Relaxed structures: P42/mnm TaO2(110) on F-43m ZnS(110)

4 cells of TaO2(110) on 4 of ZnS(110), with [1-1-1] along [1-10]; the film is strained by +3.7% and −1.5% in the plane and +0.1% along its normal. The learned potential PET-MAD placed the film on the substrate, for up to three pairs of terminations. DFT then relaxed up to 6 Å on each side of the interface, with the rest of the substrate held and the rest of the film rigid, and the same atoms of each slab alone.

The interface (64 O, 40 S, 32 Ta and 40 Zn atoms), relaxed in r2SCAN+rVV10:
176
Lattice="-7.595 0 0 -3.7975 -10.7409 0 0 0 46.08" pbc="T T F"
S -7.597 -6.62 6.753
S -3.799 -6.62 6.753
S -7.597 -1.25 6.753
S -3.799 -1.25 6.753
Zn -9.497 -7.673 7.318
Zn -5.699 -7.673 7.318
Zn -5.699 -2.303 7.318
Zn -1.902 -2.303 7.318
Zn -7.593 -5.375 8.693
Zn -3.796 -5.375 8.693
Zn -7.593 -0.004 8.693
Zn -3.796 -0.004 8.693
S -9.493 -9.398 8.795
S -5.695 -9.398 8.795
S -5.695 -4.027 8.795
S -1.898 -4.027 8.795
Zn -9.493 -8.045 10.701
Zn -5.695 -8.045 10.701
S -7.594 -6.694 10.652
S -3.796 -6.694 10.652
Zn -5.695 -2.675 10.701
Zn -1.898 -2.675 10.701
S -7.594 -1.323 10.652
S -3.796 -1.323 10.652
S -9.494 -9.398 12.572
S -5.696 -9.398 12.572
Zn -7.595 -5.37 12.572
Zn -3.798 -5.37 12.572
S -5.696 -4.028 12.572
S -1.899 -4.028 12.572
Zn -3.798 0 12.572
Zn 0 0 12.572
Zn -9.494 -8.056 14.47
Zn -5.696 -8.056 14.47
S -7.595 -6.713 14.47
S -3.798 -6.713 14.47
Zn -5.696 -2.685 14.47
Zn -1.899 -2.685 14.47
S -7.595 -1.343 14.47
S -3.798 -1.343 14.47
S -9.494 -9.398 16.369
S -5.696 -9.398 16.369
Zn -7.595 -5.37 16.369
Zn -3.798 -5.37 16.369
S -5.696 -4.028 16.369
S -1.899 -4.028 16.369
Zn -3.798 0 16.369
Zn 0 0 16.369
Zn -9.494 -8.056 18.268
Zn -5.696 -8.056 18.268
S -7.595 -6.713 18.268
S -3.798 -6.713 18.268
Zn -5.696 -2.685 18.268
Zn -1.899 -2.685 18.268
S -7.595 -1.343 18.268
S -3.798 -1.343 18.268
Zn -3.79 -10.692 20.112
S -1.909 -4.076 20.091
Zn -7.582 -10.721 20.193
S -9.485 -9.373 20.162
S -5.686 -9.368 20.206
Zn -7.608 -5.41 20.189
Zn -3.794 -5.418 20.19
S -5.695 -4.046 20.2
Zn -5.645 -2.444 21.828
Zn -1.947 -2.751 21.967
S -7.641 -1.399 21.969
Zn -9.514 -8.068 22.137
S -7.572 -6.769 22.072
S -3.808 -6.668 22.137
S -3.749 -1.294 22.15
Zn -5.662 -8.087 22.209
Zn -3.873 -10.438 23.446
Zn -7.577 -5.209 23.728
Zn -3.751 -5.062 23.835
S -9.582 -9.425 23.936
S -1.805 -3.94 23.853
Zn -7.593 -10.563 24.071
S -5.642 -9.304 24.165
S -5.74 -4.388 24.737
O -3.738 -0.496 25.903
O -8.197 -8.489 26.126
O -9.406 -5.853 26.216
O -2.981 -3.197 26.222
O -1.243 -0.971 27.246
O -6.209 -0.039 27.225
O -3.184 -7.99 27.305
O -6.906 -6.359 27.341
Ta -8.139 -10.049 27.419
Ta -8.747 -7.238 27.354
O -4.241 -5.395 27.442
Ta -2.442 -4.497 27.42
Ta -6.104 -4.365 27.422
O -8.043 -3.709 27.362
Ta -3.135 -1.628 27.43
Ta -4.225 -9.755 27.536
O -6.118 -9.118 27.496
O -5.112 -2.54 27.495
Ta -5.091 -7.31 27.688
Ta -7.019 -1.941 27.688
O -8.477 -8.538 28.895
O -9.373 -5.861 28.893
O -2.726 -3.162 28.907
O -3.763 -0.438 28.987
O -4.11 -9.912 29.4
O -6.055 -4.553 29.367
O -5.104 -7.221 29.541
O -7.05 -1.846 29.54
O -6.56 -9.373 30.942
Ta -8.468 -8.453 30.925
O -2.825 -7.774 30.949
O -7.402 -6.667 30.946
Ta -9.358 -5.98 30.891
O -3.661 -5.058 30.945
Ta -2.774 -3.085 30.929
O -4.73 -2.409 30.947
O -1.709 -1.28 30.946
O -9.364 -10.417 30.97
Ta -4.691 -8.681 31
Ta -5.548 -5.748 30.978
O -8.468 -4.005 30.953
Ta -6.587 -3.327 30.976
Ta -3.656 -0.624 30.972
Ta -7.427 -0.391 31.009
O -4.164 -9.902 32.479
O -5.113 -7.217 32.479
O -6.062 -4.532 32.479
O -7.012 -1.847 32.479
O -8.435 -8.559 32.977
O -9.385 -5.874 32.977
O -2.739 -3.189 32.977
O -3.689 -0.503 32.977
Ta -7.964 -9.904 34.427
Ta -8.914 -7.218 34.427
Ta -2.268 -4.533 34.427
Ta -3.218 -1.848 34.427
O -9.835 -10.703 34.54
Ta -4.168 -9.901 34.498
O -3.189 -8.017 34.54
Ta -5.117 -7.215 34.498
O -4.139 -5.332 34.54
Ta -6.066 -4.53 34.498
O -5.088 -2.647 34.54
Ta -7.016 -1.845 34.498
O -6.096 -9.103 34.555
O -7.045 -6.418 34.555
O -7.995 -3.732 34.555
O -1.349 -1.047 34.555
O -8.456 -8.566 35.972
O -9.405 -5.881 35.972
O -2.76 -3.196 35.972
O -3.709 -0.51 35.972
O -4.147 -9.898 36.634
O -5.096 -7.213 36.634
O -6.045 -4.527 36.634
O -6.995 -1.842 36.634
Ta -8.409 -8.56 37.817
Ta -9.358 -5.874 37.817
Ta -2.712 -3.189 37.817
Ta -3.662 -0.504 37.817
Ta -4.605 -8.547 38.117
Ta -5.554 -5.862 38.117
Ta -6.504 -3.177 38.117
Ta -7.453 -0.491 38.117
O -9.293 -10.424 38.238
O -6.58 -9.374 38.224
O -10.242 -7.739 38.238
O -7.529 -6.689 38.224
O -3.597 -5.053 38.238
O -8.479 -4.004 38.224
O -4.546 -2.368 38.238
O -1.833 -1.318 38.224
O -4.15 -9.898 39.372
O -5.099 -7.213 39.372
O -6.048 -4.528 39.372
O -6.998 -1.842 39.372

The strained slab of P42/mnm TaO2(110) alone (64 O and 32 Ta atoms), relaxed in r2SCAN+rVV10:
96
Lattice="-7.595 0 0 -3.7975 -10.7409 0 0 0 26.88" pbc="T T F"
O -8.455 -8.571 6.839
O -9.37 -5.882 6.843
O -2.759 -3.201 6.838
O -3.675 -0.512 6.842
O -6.105 -9.115 8.041
O -3.187 -8 8.036
O -6.906 -6.381 8.011
O -4.274 -5.406 7.993
O -8.004 -3.745 8.042
O -5.085 -2.629 8.036
O -1.21 -1.011 8.011
O -6.172 -0.035 7.994
Ta -8.152 -9.979 8.065
Ta -8.73 -7.164 8.07
Ta -2.456 -4.609 8.066
Ta -3.035 -1.794 8.07
Ta -4.207 -9.778 8.265
Ta -6.107 -4.407 8.265
Ta -5.078 -7.351 8.379
Ta -6.977 -1.98 8.379
O -8.441 -8.591 9.531
O -9.402 -5.882 9.526
O -2.744 -3.22 9.531
O -3.706 -0.512 9.526
O -4.141 -9.935 10.126
O -6.039 -4.564 10.126
O -5.112 -7.237 10.234
O -7.011 -1.867 10.234
O -9.353 -10.447 11.623
O -6.56 -9.405 11.619
Ta -8.467 -8.47 11.638
O -2.829 -7.808 11.624
O -7.393 -6.673 11.617
Ta -9.35 -6.014 11.639
O -3.657 -5.076 11.623
O -8.459 -4.035 11.619
Ta -2.77 -3.1 11.638
O -4.728 -2.438 11.624
O -1.697 -1.303 11.617
Ta -3.654 -0.644 11.639
Ta -4.687 -8.704 11.704
Ta -5.529 -5.793 11.71
Ta -6.586 -3.334 11.704
Ta -7.428 -0.423 11.71
O -4.158 -9.93 13.181
O -5.107 -7.244 13.181
O -6.056 -4.559 13.181
O -7.006 -1.874 13.181
O -8.43 -8.586 13.679
O -9.379 -5.901 13.679
O -2.733 -3.216 13.679
O -3.683 -0.53 13.679
Ta -7.959 -9.931 15.129
Ta -8.908 -7.246 15.129
Ta -2.262 -4.561 15.129
Ta -3.212 -1.875 15.129
O -9.829 -10.73 15.242
Ta -4.162 -9.928 15.201
O -3.184 -8.044 15.242
Ta -5.111 -7.243 15.201
O -4.133 -5.359 15.242
Ta -6.061 -4.558 15.201
O -5.082 -2.674 15.242
Ta -7.01 -1.872 15.201
O -6.09 -9.13 15.258
O -7.039 -6.445 15.258
O -7.989 -3.76 15.258
O -1.343 -1.074 15.258
O -8.45 -8.593 16.674
O -9.399 -5.908 16.674
O -2.754 -3.223 16.674
O -3.703 -0.537 16.674
O -4.141 -9.925 17.336
O -5.09 -7.24 17.336
O -6.04 -4.554 17.336
O -6.989 -1.869 17.336
Ta -8.403 -8.587 18.52
Ta -9.352 -5.902 18.52
Ta -2.707 -3.216 18.52
Ta -3.656 -0.531 18.52
Ta -4.599 -8.574 18.819
Ta -5.548 -5.889 18.819
Ta -6.498 -3.204 18.819
Ta -7.447 -0.519 18.819
O -9.287 -10.451 18.94
O -6.574 -9.401 18.926
O -10.237 -7.766 18.94
O -7.524 -6.716 18.926
O -3.591 -5.08 18.94
O -8.473 -4.031 18.926
O -4.54 -2.395 18.94
O -1.827 -1.345 18.926
O -4.144 -9.925 20.075
O -5.093 -7.24 20.075
O -6.043 -4.555 20.075
O -6.992 -1.87 20.075
